Relaxed point defects in Al3PS5Cu2Zn (P-4)

Each is one defect in a periodic cell, named by the atoms that it adds and removes. Nearby atoms may have rearranged, and its site needn't be the most stable one. Unless it was free, the lattice is the bulk crystal's, which may come from another functional.

Cu in place of one S atom (Al24Cu17P8S39Zn8, charge +1), relaxed in r2SCAN:
96
Lattice="7.5485 7.5485 0 -7.5485 7.5485 0 0 0 15.9485" pbc="T T T"
Al -1.895 1.93 0.01
Al -5.505 9.463 0.005
Al -1.982 9.482 0.013
S -3.762 5.653 1.274
S 3.784 5.652 1.275
S 3.768 9.449 1.296
P 0.075 1.893 1.367
P -0.023 5.655 1.362
P 0.008 9.442 1.352
P -0.027 13.199 1.363
Cu -3.737 9.415 1.714
Cu -3.778 3.784 2.619
Cu 3.774 7.547 2.596
Al -0.01 3.772 2.75
Al 7.536 7.549 2.735
Al 0.023 7.553 2.728
Al 0.021 11.315 2.743
Cu 3.773 4.074 2.843
Cu -3.775 7.214 2.861
S -1.905 3.75 3.996
S 1.883 3.779 4.03
S -5.67 7.539 4.029
S 1.911 7.525 3.991
S -1.884 7.592 4.002
S 5.643 7.574 3.989
S -1.888 11.28 4.003
S 1.906 11.342 4.001
Al -1.888 1.888 5.303
Cu -1.879 5.663 5.301
Al 1.868 5.676 5.317
Al -1.881 9.439 5.345
Cu 1.86 9.432 5.307
Cu -1.88 13.21 5.3
Al 1.866 13.189 5.322
Cu 1.852 1.886 5.358
S -0.053 1.891 6.621
S -3.803 5.653 6.575
S 0.02 5.658 6.607
S 3.745 5.657 6.573
S -3.754 9.448 6.592
S -0.031 9.44 6.62
S 3.789 9.441 6.572
S 0.016 13.196 6.607
Zn 3.775 7.552 7.947
Zn -0.006 3.776 7.998
Zn 3.77 3.791 7.991
Zn -3.778 7.542 7.953
Zn -0.001 7.544 7.977
Zn 7.537 7.541 7.969
Zn 0 11.323 8.004
Zn 3.775 11.316 7.975
S -1.894 7.505 9.316
S 5.654 7.507 9.318
S -5.665 7.587 9.31
S 1.892 7.589 9.313
S -1.893 3.795 9.357
S 1.883 3.759 9.359
S -1.89 11.348 9.361
S 1.892 11.304 9.356
Cu -5.669 5.694 10.633
Al -1.888 5.665 10.632
Cu 1.878 5.696 10.636
Al 5.663 5.672 10.637
Al -5.663 9.429 10.625
Cu -1.891 9.405 10.628
Al 1.889 9.43 10.628
Cu 5.66 9.406 10.632
S 0.021 1.915 11.922
S -3.756 5.637 11.918
S 3.793 5.649 11.919
S -0.024 5.651 11.938
S -3.797 9.451 11.916
S 0.018 9.46 11.918
S 3.754 9.454 11.921
S -0.019 13.202 11.94
Al -3.775 7.542 13.144
Al 0.011 0.023 13.176
Al -0.001 7.567 13.17
Al 3.776 7.551 13.157
Cu -3.77 3.773 13.297
Cu 0.014 3.776 13.321
Cu 3.772 3.781 13.283
Cu -0.002 11.326 13.313
S -1.886 3.759 14.618
S 1.916 3.762 14.634
P -5.633 7.536 14.564
P 1.892 7.522 14.551
P -1.906 7.583 14.554
P 5.663 7.584 14.552
S -1.904 11.306 14.617
S 1.894 11.339 14.615
Al -1.911 5.633 15.89
Al 1.905 5.614 15.933
Al 1.929 9.467 15.899
Al -1.915 13.181 15.889
Al 1.903 13.174 15.937

Cu in place of one S atom (Al24Cu17P8S39Zn8, charge -1), loosely relaxed in r2SCAN:
96
Lattice="7.5485 7.5485 0 -7.5485 7.5485 0 0 0 15.9485" pbc="T T T"
Al -1.88 5.583 0.046
Al 1.927 13.152 0.013
Al 1.88 5.564 0.075
Al -1.985 9.465 0.073
P -0.069 1.814 1.272
S -3.764 5.666 1.316
S 3.814 5.681 1.264
S 3.736 9.426 1.277
P 0.001 9.381 1.381
S -3.843 9.523 1.359
P -0.029 13.154 1.352
P 0.001 5.504 1.516
Cu -3.747 7.597 2.592
Cu 3.713 11.312 2.583
Cu 3.746 7.538 2.658
Al -0.018 15.076 2.703
Al 0.012 7.486 2.788
Al 0.041 11.28 2.752
Al -0.021 3.468 2.959
Cu 3.973 4.951 3.4
Cu 2.132 3.681 3.848
S -2.039 3.736 4.006
S -5.655 7.479 3.958
S -1.908 7.568 4.021
S 5.644 7.579 4.004
S 1.895 7.661 4.033
S 1.917 11.349 4.011
S -1.779 11.306 4.068
Cu 1.016 1.881 4.729
Al 2.222 5.649 5.118
Cu -1.777 5.632 5.324
Al -5.648 5.656 5.304
Al -1.898 9.431 5.329
Al 5.604 9.457 5.311
Cu 5.692 5.7 5.353
Cu 1.824 9.507 5.37
S 0.22 5.61 6.476
S -3.809 9.488 6.503
S -3.762 5.68 6.569
S 3.756 9.453 6.625
S 0.078 13.204 6.641
S -0.129 1.868 6.661
S 3.856 5.748 6.731
S -0.061 9.427 6.652
Zn 0.048 3.828 7.932
Zn 0.05 7.452 7.876
Zn -3.756 7.619 7.883
Zn -3.741 11.313 7.941
Zn -3.757 3.807 7.969
Zn 0.005 11.311 8.005
Zn 0.014 15.073 8.003
Zn 3.803 7.612 8.052
S 1.915 3.737 9.349
S -1.854 3.811 9.335
S -1.855 7.494 9.26
S -5.619 7.588 9.313
S 1.875 7.581 9.342
S 5.699 7.521 9.393
S -1.878 11.324 9.377
S 1.905 11.294 9.368
Cu -5.652 5.692 10.63
Al -1.886 5.679 10.609
Cu 1.87 5.665 10.632
Al -5.641 9.423 10.632
Cu -1.867 9.361 10.624
Al 1.873 9.42 10.643
Al -1.883 13.194 10.649
Cu -1.873 1.908 10.657
S 0.048 1.91 11.938
S -3.742 5.633 11.917
S -0.038 5.644 11.932
S 3.782 5.6 11.914
S -3.773 9.413 11.929
S 3.743 9.421 11.931
S -0.008 13.176 11.933
S 0.019 9.436 11.952
Al -7.541 7.543 13.165
Al -3.76 7.514 13.192
Al -0.018 7.534 13.207
Al 3.738 7.495 13.157
Cu -0.002 3.778 13.338
Cu -3.784 11.284 13.307
Cu -0.004 11.314 13.335
Cu 3.764 11.307 13.292
P 5.636 7.537 14.503
S -1.912 3.762 14.62
S 1.89 3.763 14.637
P -5.656 7.503 14.557
P -1.894 7.546 14.617
P 1.871 7.469 14.583
S -1.903 11.268 14.625
S 1.892 11.311 14.63
Al -5.636 9.441 15.944
Al 1.891 9.432 15.916
Al 5.576 9.436 15.894
Al -1.914 13.153 15.881

Cu in place of one S atom (Al24Cu17P8S39Zn8, charge -3), loosely relaxed in r2SCAN:
96
Lattice="7.5485 7.5485 0 -7.5485 7.5485 0 0 0 15.9485" pbc="T T T"
Al 1.913 5.569 0.048
Al -1.851 13.196 0.049
Al -5.63 5.648 0.051
Al -1.831 5.6 0.058
Al -1.879 9.475 0.063
P 0.025 1.882 1.251
S -3.735 5.65 1.292
S 3.804 5.636 1.296
S -3.782 9.448 1.297
S 3.783 9.439 1.292
P 0.086 9.427 1.393
P 0.061 5.479 1.487
P 0.04 13.33 1.456
Cu -3.672 7.54 2.603
Cu 3.733 7.522 2.604
Cu -3.65 11.326 2.642
Cu 3.738 11.335 2.628
Al 0.111 7.458 2.728
Al 0.105 11.38 2.742
Al -0.004 0.292 2.986
Al 0.024 3.391 3.058
S -1.781 7.483 3.899
S -1.764 11.345 3.937
S -1.999 3.848 4.021
S -5.502 7.481 4.035
S 5.537 7.463 4.014
S 1.951 7.488 4.065
S 1.947 11.342 4.069
S 2.128 3.753 4.151
Cu 0.895 1.823 4.761
Al -1.621 1.883 5.118
Al -2.06 9.389 5.159
Al 1.973 5.629 5.393
Al -5.586 5.67 5.368
Cu -1.915 5.716 5.378
Cu 1.908 9.418 5.393
Cu -1.903 13.146 5.373
Cu -4.279 9.64 5.81
S -0.107 9.43 6.538
S 3.918 9.446 6.53
S 0.064 5.641 6.632
S 0.062 13.212 6.627
S 3.776 5.512 6.73
S -3.79 5.847 6.705
S -0.07 1.879 6.827
Zn -3.876 8.28 7.833
Zn -3.752 3.811 7.878
Zn -0.022 7.591 7.927
Zn 3.804 7.551 7.879
Zn -0.042 11.272 7.938
Zn -3.936 10.801 7.997
Zn 0.031 3.811 8.078
Zn 0.026 15.041 8.068
S -1.933 7.556 9.253
S 1.894 7.611 9.292
S -1.911 11.332 9.346
S 1.885 11.289 9.321
S -1.92 3.826 9.379
S 5.635 7.5 9.359
S -5.65 7.576 9.407
S 1.829 3.811 9.533
Al -1.921 5.74 10.577
Cu -1.869 9.4 10.627
Al 1.89 9.435 10.607
Cu 5.649 9.425 10.642
Al -1.901 13.182 10.614
Cu 1.876 13.19 10.641
Al 1.854 1.877 10.677
Cu 1.867 5.791 10.693
S 3.799 5.637 11.941
S -3.748 5.658 11.929
S -0.072 5.692 11.934
S -3.781 9.436 11.948
S 3.735 9.441 11.945
S 0.037 9.46 11.941
S -0.039 13.173 11.94
S -0.011 1.906 11.978
Al -3.743 7.539 13.195
Al 3.774 7.526 13.182
Al 0.005 7.567 13.202
Al -0.003 15.081 13.184
Cu -3.78 3.785 13.301
Cu -0.001 3.806 13.326
Cu -3.713 11.31 13.312
Cu 0.009 11.32 13.345
P -5.642 7.511 14.543
S -1.902 3.788 14.618
S 1.927 3.785 14.586
P 1.896 7.493 14.583
P -1.861 7.562 14.615
P 5.657 7.555 14.561
S 1.905 11.35 14.649
S -1.86 11.321 14.683
Al -1.904 1.933 15.922
Al -5.613 9.465 15.883
Al 1.947 9.462 15.916

Cu in place of one S atom (Al24Cu17P8S39Zn8, charge -2, atomic moments summing to 0.4 μB), loosely relaxed in r2SCAN:
96
Lattice="7.5485 7.5485 0 -7.5485 7.5485 0 0 0 15.9485" pbc="T T T"
Al -1.878 5.596 0.047
Al 1.9 13.169 0.04
Al 1.866 5.567 0.083
Al -1.992 9.468 0.071
P -0.081 1.821 1.22
S -3.768 5.673 1.305
S 3.8 5.658 1.264
S 3.726 9.42 1.268
S -3.854 9.514 1.348
P -0.01 9.406 1.379
P -0.03 13.231 1.41
P -0.013 5.503 1.513
Cu 3.679 7.512 2.645
Cu -3.738 7.591 2.595
Cu 3.688 11.317 2.563
Al -0.051 0.116 2.813
Al -0.002 7.491 2.768
Al 0.04 11.312 2.75
Al -0.047 3.397 2.975
Cu 3.956 4.959 3.432
Cu 2.118 3.636 3.864
S -2.071 3.788 3.98
S -5.611 7.458 3.979
S 5.55 7.494 4.001
S -1.904 7.568 4.024
S 1.859 7.657 4.039
S 1.913 11.336 4.018
S -1.784 11.284 4.061
Cu 0.847 1.815 4.636
Al 2.223 5.629 5.1
Al -1.785 1.897 5.182
Al -5.635 5.647 5.303
Cu -1.787 5.644 5.328
Al -1.868 9.425 5.331
Cu 1.89 9.499 5.386
Cu -1.884 13.203 5.379
S 0.215 5.607 6.48
S -3.769 9.483 6.523
S -3.76 5.668 6.588
S -0.022 9.421 6.65
S 3.866 9.444 6.568
S 0.08 13.198 6.642
S -0.08 1.865 6.706
S 3.834 5.734 6.755
Zn -3.729 3.765 7.937
Zn 0.06 3.822 7.934
Zn 0.058 7.448 7.874
Zn -3.746 7.613 7.883
Zn -3.734 11.308 7.95
Zn -7.525 7.525 8.008
Zn 3.819 7.633 8.015
Zn 0.016 11.305 8.001
S -1.846 3.808 9.341
S -1.847 7.493 9.268
S -5.607 7.583 9.323
S 1.892 7.59 9.332
S 1.923 3.743 9.363
S 5.701 7.519 9.393
S -1.866 11.326 9.384
S 1.925 11.29 9.356
Cu -5.647 5.681 10.628
Al -1.879 5.675 10.608
Cu 1.874 5.681 10.63
Al -5.637 9.424 10.633
Cu -1.866 9.361 10.627
Al 1.881 9.423 10.637
Al -1.882 13.199 10.649
Cu -1.874 1.903 10.66
S 0.05 1.908 11.939
S -3.735 5.64 11.916
S 3.784 5.598 11.915
S -0.033 5.652 11.934
S -3.771 9.416 11.935
S 0.025 9.446 11.95
S 3.742 9.425 11.938
S -0.004 13.177 11.93
Al -3.764 7.516 13.2
Al -0.015 7.543 13.208
Al 3.737 7.493 13.16
Al 0.001 15.092 13.172
Cu -0.009 3.78 13.339
Cu -3.773 11.29 13.32
Cu -0.008 11.317 13.34
Cu 3.741 11.318 13.295
P 5.629 7.54 14.505
S -1.928 3.781 14.604
S 1.889 3.777 14.624
P -5.663 7.504 14.555
P 1.87 7.471 14.583
P -1.892 7.552 14.608
S -1.896 11.287 14.644
S 1.879 11.326 14.645
Al 1.897 1.904 15.929
Al 1.879 9.438 15.917
Al 5.568 9.45 15.877
Al -1.901 13.173 15.919

Cu in place of one P atom (Al24Cu17P7S40Zn8, charge +2), loosely relaxed in r2SCAN:
96
Lattice="7.5485 7.5485 0 -7.5485 7.5485 0 0 0 15.9485" pbc="T T T"
Al -5.609 5.634 0.044
Al 1.968 5.695 0.007
Al -1.941 9.488 0.035
Cu -0.003 3.38 0.24
S 3.783 5.643 1.34
S -3.765 5.655 1.348
P -0.029 5.652 1.306
S -3.821 9.431 1.344
S 3.77 9.452 1.332
P 0.023 9.409 1.372
P -0.034 13.198 1.381
Cu 3.688 7.545 2.595
Al 0.005 3.74 2.697
Cu -3.771 7.54 2.65
Cu -3.766 11.306 2.662
Cu 3.768 11.319 2.669
Al -0.016 7.537 2.789
Al 0.009 11.274 2.782
Al -0.043 14.634 3.158
S -1.869 3.718 3.955
S 1.88 3.734 3.958
S 1.881 7.495 4.012
S -1.913 7.553 4.02
S 5.556 7.638 3.99
S -1.897 11.29 4.007
S 1.91 11.331 4.022
S -5.628 7.513 4.069
Cu -1.81 13.247 5.245
Cu -1.836 5.618 5.3
Al 1.875 5.61 5.291
Al -1.877 9.428 5.327
Cu 1.853 9.415 5.319
Al -1.874 1.929 5.36
Cu 1.856 1.9 5.358
Al 1.929 13.158 5.373
S 3.776 5.645 6.535
S -0.038 1.879 6.644
S -3.743 5.625 6.6
S 0.05 5.633 6.608
S -3.752 9.435 6.584
S -0.036 9.429 6.624
S 3.787 9.44 6.583
S 0.049 13.199 6.616
Zn 3.774 7.532 7.941
Zn 0.005 3.776 8.012
Zn -3.761 7.541 7.955
Zn 0.009 7.528 7.968
Zn -3.764 11.329 7.968
Zn -0.007 11.309 8.005
Zn 3.785 11.298 8.01
Zn 0.01 15.078 8
S -1.88 7.507 9.324
S 5.656 7.506 9.319
S -5.644 7.586 9.329
S 1.896 7.582 9.318
S -1.877 3.792 9.38
S 1.902 3.767 9.359
S -1.894 11.344 9.365
S 1.888 11.311 9.363
Al 1.887 1.892 10.623
Cu -5.665 5.694 10.648
Al -1.883 5.672 10.64
Cu 1.879 5.695 10.645
Al 5.664 5.669 10.632
Cu -1.883 9.406 10.635
Al 1.886 9.431 10.622
Cu 5.68 9.395 10.638
S 0.028 1.914 11.947
S -3.755 5.674 11.941
S 3.795 5.673 11.934
S -3.799 9.461 11.922
S 0.025 9.47 11.932
S 3.763 9.462 11.917
S -0.025 13.195 11.946
S -0.022 5.648 11.953
Al 0.001 0.004 13.171
Al -3.789 7.579 13.177
Al -0.003 7.569 13.166
Al 3.783 7.577 13.168
Cu -3.693 11.337 13.236
Cu 3.678 11.34 13.236
Cu -0.006 11.326 13.335
Cu -0.002 3.771 13.368
P 1.897 7.557 14.549
S -1.937 3.81 14.622
S 1.927 3.824 14.629
P -5.679 7.531 14.596
P -1.902 7.618 14.553
P 5.673 7.586 14.586
S -1.902 11.327 14.657
S 1.889 11.356 14.656
Al 5.591 5.644 15.936
Al -1.987 5.711 15.91
Al -5.591 9.476 15.91
Al 1.933 9.476 15.924
Al 5.571 9.492 15.938

Cu in place of one P atom (Al24Cu17P7S40Zn8, charge -2), loosely relaxed in r2SCAN:
96
Lattice="7.5485 7.5485 0 -7.5485 7.5485 0 0 0 15.9485" pbc="T T T"
Al 1.906 5.573 0.012
Al -5.641 5.717 0.036
Al -1.876 9.51 0.002
Al -1.945 2.014 0.051
Cu 0.02 1.748 1.128
S -3.756 5.67 1.312
S 3.783 5.678 1.312
S -3.694 9.464 1.282
S 3.665 9.462 1.294
P -0.024 5.453 1.397
P 0.025 9.457 1.39
P -0.02 13.462 1.431
Cu 3.778 3.779 2.626
Cu -3.745 7.58 2.606
Cu 3.777 7.583 2.627
Cu 3.761 11.323 2.638
Al 0.002 7.455 2.705
Al -0.001 11.444 2.718
Al -0.022 3.303 2.763
Al 0.021 0.412 2.96
S -1.927 3.751 4.032
S 1.914 3.779 4.01
S 1.888 7.513 3.998
S -1.882 7.559 4.003
S -1.889 11.332 4.002
S 1.883 11.359 4.008
S -5.56 7.511 4.08
S 5.595 7.548 4.099
Cu 1.887 1.898 5.33
Al 1.869 5.632 5.269
Al -5.651 5.654 5.318
Cu -1.87 5.652 5.317
Al -1.857 9.448 5.256
Cu 1.85 9.434 5.287
Al 5.607 9.447 5.302
Cu -1.876 13.189 5.37
S -0.06 1.907 6.596
S -3.787 5.64 6.614
S 0.04 5.654 6.615
S 3.721 5.652 6.599
S -3.708 9.446 6.583
S 3.751 9.45 6.608
S -0.038 9.454 6.608
S 0.051 13.208 6.638
Zn -0.002 0.031 7.946
Zn 3.766 7.548 7.945
Zn -3.769 7.555 7.942
Zn 0.002 7.556 7.939
Zn 0.002 3.769 7.977
Zn -3.765 11.319 7.972
Zn -0.002 11.325 7.994
Zn 3.769 11.317 8
S 1.891 3.744 9.348
S -1.878 7.516 9.304
S 5.659 7.529 9.304
S -5.661 7.619 9.303
S 1.877 7.602 9.31
S -1.879 3.796 9.358
S 1.877 11.307 9.371
S -1.884 11.363 9.363
Cu -5.685 5.719 10.612
Al -1.878 5.676 10.621
Cu 1.863 5.689 10.603
Al 5.67 5.698 10.632
Cu -1.875 9.412 10.625
Al 1.874 9.432 10.641
Al -5.657 9.438 10.656
Cu 5.659 9.415 10.652
S 0.024 1.93 11.934
S -3.756 5.666 11.863
S -0.023 5.656 11.916
S 3.785 5.662 11.867
S -3.774 9.46 11.917
S 0.018 9.468 11.936
S 3.729 9.453 11.921
S -0.024 13.241 11.925
Al -0.003 0.043 13.228
Al -3.751 7.536 13.156
Al 3.752 7.532 13.167
Al -0.001 7.55 13.184
Cu -3.681 11.369 13.267
Cu -0.001 11.365 13.302
Cu 3.68 11.359 13.259
Cu 0.001 3.801 13.376
S -1.983 3.813 14.531
S 1.981 3.827 14.535
P -5.604 7.545 14.511
P 5.606 7.623 14.527
P 1.87 7.52 14.571
P -1.873 7.579 14.566
S -1.853 11.381 14.658
S 1.855 11.395 14.654
Al 1.949 1.97 15.936
Al -1.914 5.594 15.914
Al 5.637 5.738 15.945
Al 1.886 9.494 15.908

Cu in place of one P atom (Al24Cu17P7S40Zn8, charge -4), relaxed in r2SCAN:
96
Lattice="7.5485 7.5485 0 -7.5485 7.5485 0 0 0 15.9485" pbc="T T T"
Al 1.892 5.596 0.022
Al 5.641 5.692 0.01
Al -1.922 9.492 0.021
Al -1.771 1.995 0.145
Al 1.784 2.001 0.103
Al -5.663 5.69 0.056
Cu 0.024 1.794 1.33
S -3.765 5.662 1.321
S 3.774 5.667 1.317
S -3.732 9.458 1.297
S 3.713 9.454 1.291
P -0.034 5.652 1.393
P 0.025 9.41 1.36
P -0.031 13.152 1.437
Al -0.004 3.54 2.598
Cu -3.783 7.572 2.629
Cu 3.79 7.58 2.632
Cu -3.774 11.317 2.648
Al -0.014 0.12 2.684
Cu -3.757 3.756 2.652
Al 0.001 7.522 2.725
Al 0.005 11.279 2.743
S 1.917 3.831 4.033
S 1.894 7.53 4.021
S -1.891 7.561 4.026
S -1.886 11.286 4.036
S 1.899 11.313 4.029
S -1.914 3.815 4.055
S -5.622 7.464 4.059
S 5.61 7.483 4.081
Al -1.87 1.886 5.183
Al 1.904 5.646 5.285
Cu -5.662 9.434 5.268
Al -1.877 9.424 5.291
Cu 1.877 9.421 5.335
Al 1.9 13.188 5.298
Cu -1.882 5.67 5.367
Cu -1.881 13.167 5.385
S -0.039 1.891 6.569
S -3.806 5.637 6.645
S 0.057 5.664 6.628
S -3.739 9.437 6.593
S -0.038 9.439 6.631
S 3.826 9.438 6.581
S 0.055 13.189 6.647
S 3.736 5.643 6.653
Zn 0.003 0.028 7.928
Zn -0.001 3.752 7.939
Zn -3.782 7.55 7.948
Zn 3.798 7.566 7.942
Zn 0.014 7.542 7.958
Zn -3.779 11.298 7.997
Zn 0.007 11.317 8
Zn 3.795 11.292 7.981
S -1.88 7.51 9.307
S 5.681 7.525 9.319
S -5.67 7.607 9.317
S 1.9 7.608 9.313
S 1.867 3.718 9.356
S -1.861 3.787 9.358
S 1.896 11.282 9.369
S -1.878 11.354 9.372
Cu -5.694 5.694 10.617
Al -1.877 5.667 10.626
Cu 1.855 5.679 10.587
Al 5.675 5.691 10.646
Cu -1.884 9.404 10.638
Al 1.872 1.872 10.679
Al 1.888 9.423 10.663
Cu 5.681 9.413 10.665
S 3.775 5.643 11.845
S -3.755 5.646 11.851
S -0.022 5.661 11.912
S -3.791 9.438 11.922
S 3.747 9.439 11.926
S 0.019 9.464 11.938
S -0.025 13.229 11.941
S 0.026 1.924 11.972
Al -3.803 7.507 13.179
Al -0.01 7.549 13.203
Al 3.782 7.504 13.179
Al -0.007 0.026 13.283
Cu -0.003 11.348 13.335
Cu 3.714 11.347 13.273
Cu -3.723 11.355 13.265
Cu -0.005 3.826 13.404
S -1.973 3.814 14.566
S 1.967 3.843 14.559
P 1.884 7.528 14.554
P -5.625 7.553 14.563
P -1.902 7.582 14.553
P 5.605 7.602 14.561
S -1.887 11.346 14.638
S 1.877 11.371 14.644
Al -1.92 5.611 15.926
Al 1.93 9.482 15.925

Cu in place of one P atom (Al24Cu17P7S40Zn8, charge +1, atomic moments summing to 0.5 μB), loosely relaxed in r2SCAN:
96
Lattice="7.5485 7.5485 0 -7.5485 7.5485 0 0 0 15.9485" pbc="T T T"
Al 5.639 5.674 0.026
Al 1.93 9.477 0.006
Al -5.641 5.651 0.072
Al 1.953 5.675 0.052
Al -1.928 9.496 0.051
Cu 0.002 3.38 0.163
S -3.767 5.654 1.349
S 3.8 5.657 1.348
S -3.831 9.435 1.321
S 3.8 9.438 1.319
P -0.025 5.506 1.37
P 0.022 9.443 1.408
P -0.02 13.374 1.443
Cu -3.762 7.55 2.648
Al 0.022 3.327 2.706
Cu 3.775 7.554 2.654
Cu -3.766 11.307 2.655
Cu 3.774 11.307 2.667
Al -0.001 7.491 2.77
Al 0.003 11.389 2.784
Al 0.033 0.217 2.921
S -1.868 3.684 3.963
S 1.9 3.724 3.971
S -1.895 7.541 4.009
S 1.894 7.488 4.004
S -1.902 11.291 4.011
S 1.905 11.33 4.018
S -5.582 7.519 4.071
S 5.622 7.568 4.051
Cu -1.861 5.598 5.283
Al 1.857 5.597 5.275
Al -1.87 9.423 5.306
Cu 1.85 9.407 5.309
Al 5.643 9.433 5.341
Cu -1.87 13.191 5.33
Al 1.893 13.181 5.332
Cu 1.868 1.884 5.351
S -0.048 1.885 6.636
S -3.772 5.625 6.586
S 0.029 5.622 6.6
S 3.733 5.637 6.563
S -3.735 9.427 6.591
S -0.036 9.428 6.622
S 3.769 9.431 6.597
S 0.039 13.193 6.622
Zn -3.764 7.532 7.947
Zn 0 7.519 7.947
Zn 3.758 7.528 7.945
Zn -0.001 3.766 8.005
Zn -3.769 11.313 7.968
Zn -0.004 11.313 7.999
Zn 3.769 11.303 7.995
Zn -0.001 15.086 7.974
S -1.88 7.502 9.322
S 5.649 7.505 9.319
S -5.654 7.588 9.324
S 1.877 7.577 9.324
S -1.891 3.79 9.377
S 1.898 3.756 9.365
S -1.894 11.34 9.368
S 1.883 11.301 9.374
Cu -5.669 5.696 10.64
Al -1.883 5.668 10.635
Cu 1.873 5.686 10.644
Al 5.66 5.668 10.629
Al -5.659 9.432 10.629
Cu -1.88 9.4 10.637
Al 1.877 9.422 10.63
Cu 5.667 9.397 10.643
S 0.026 1.912 11.945
S -3.756 5.672 11.932
S 3.789 5.663 11.931
S 3.749 9.449 11.927
S -3.793 9.453 11.932
S 0.02 9.466 11.947
S -0.028 13.186 11.939
S -0.026 5.655 11.953
Al 7.545 7.546 13.164
Al -3.772 7.565 13.187
Al -0.003 7.566 13.189
Al 3.765 7.559 13.181
Cu -3.663 11.335 13.249
Cu 3.649 11.341 13.236
Cu -0.004 11.325 13.347
Cu -0.003 3.779 13.369
S -1.969 3.838 14.575
S 1.948 3.843 14.604
P -5.675 7.523 14.574
P 1.888 7.548 14.582
P -1.893 7.611 14.581
P 5.665 7.581 14.565
S -1.885 11.344 14.686
S 1.879 11.358 14.683
Al -1.961 5.69 15.947
Al -5.59 9.477 15.861
Al 5.573 9.509 15.875

Cu in place of one P atom (Al24Cu17P7S40Zn8, charge -1, atomic moments summing to 0.4 μB), loosely relaxed in r2SCAN:
96
Lattice="7.5485 7.5485 0 -7.5485 7.5485 0 0 0 15.9485" pbc="T T T"
Al 1.904 5.593 0.022
Al -5.64 5.704 0.047
Al 5.637 5.722 0.008
Al -1.917 9.51 0.025
Cu 0.014 1.762 1.221
S -3.813 9.467 1.243
S 3.783 9.467 1.245
S -3.753 5.673 1.315
S 3.78 5.68 1.316
P -0.022 5.468 1.418
P 0.026 9.453 1.386
P -0.017 13.441 1.446
Cu -3.756 7.597 2.591
Cu 3.782 7.601 2.605
Cu -3.769 11.316 2.607
Cu 3.77 11.313 2.618
Al 0.004 7.474 2.723
Al 0.001 11.42 2.732
Al 0.013 3.404 2.858
Al 0.031 0.322 3.024
S -1.929 3.745 4.041
S 1.946 3.784 4.039
S 1.903 7.519 3.989
S -1.896 7.565 3.989
S -1.899 11.322 3.991
S 1.899 11.353 3.996
S -5.548 7.51 4.098
S 5.588 7.56 4.102
Cu -1.868 5.664 5.312
Al 1.88 5.655 5.289
Al -1.862 9.445 5.262
Cu 1.848 9.435 5.285
Al 5.601 9.448 5.337
Al 1.908 13.184 5.331
Cu 1.879 1.895 5.353
Cu -1.874 13.181 5.358
S -0.062 1.909 6.612
S -3.777 5.638 6.616
S 0.039 5.66 6.612
S 3.734 5.658 6.602
S -3.71 9.446 6.586
S -0.038 9.457 6.601
S 3.741 9.452 6.614
S 0.05 13.201 6.628
Zn -3.768 7.555 7.943
Zn -0.004 7.563 7.942
Zn -0.003 0.019 7.951
Zn 0 3.78 7.992
Zn 3.764 7.551 7.953
Zn -3.77 11.32 7.973
Zn -0.002 11.321 7.997
Zn 3.77 11.319 8.007
S -1.883 7.522 9.306
S 5.658 7.524 9.309
S -5.661 7.613 9.302
S 1.874 7.603 9.311
S 1.891 3.749 9.353
S -1.883 3.8 9.368
S 1.878 11.308 9.371
S -1.89 11.353 9.357
Cu -5.679 5.717 10.611
Al -1.883 5.685 10.622
Cu 1.87 5.694 10.605
Al 5.661 5.685 10.622
Al -5.652 9.436 10.646
Cu -1.876 9.413 10.631
Al 1.869 9.434 10.64
Cu 5.652 9.413 10.649
S 0.025 1.925 11.923
S -3.759 5.666 11.876
S -0.022 5.678 11.909
S 3.783 5.655 11.878
S -3.776 9.463 11.927
S 0.014 9.47 11.945
S 3.727 9.458 11.924
S -0.026 13.205 11.908
Al -0.004 0.009 13.167
Al -3.748 7.542 13.156
Al 3.738 7.535 13.156
Al -0.006 7.561 13.194
Cu -0.002 3.815 13.322
Cu -3.684 11.362 13.279
Cu -0.003 11.355 13.319
Cu 3.676 11.357 13.267
S -1.958 3.835 14.512
S 1.949 3.854 14.521
P -5.634 7.523 14.497
P 5.624 7.582 14.493
P 1.873 7.53 14.582
P -1.883 7.587 14.583
S -1.861 11.374 14.672
S 1.859 11.391 14.667
Al -1.867 1.992 15.841
Al 1.87 1.972 15.798
Al -1.91 5.605 15.926
Al 1.925 9.495 15.926
